Relaxed crystal structures

KCeHg4 (F-43m), relaxed in PBE:
{"group": "F-43m", "cell": {"a": 8.765}, "sites": [["Ce", "4a", 0, 0, 0], ["K", "4c", 0.25, 0.25, 0.25], ["Hg", "16e", 0.6251, 0.6251, 0.6251]]}

Li3Ce2Hg9 (P-4m2), relaxed in PBE:
{"group": "P-4m2", "cell": {"a": 7.565, "c": 5.588}, "sites": [["Ce", "2g", 0, 0.5, 0.2424], ["Hg", "1a", 0, 0, 0], ["Li", "1b", 0.5, 0.5, 0], ["Li", "1c", 0.5, 0.5, 0.5], ["Li", "1d", 0, 0, 0.5], ["Hg", "8l", 0.3085, 0.7994, 0.2552]]}
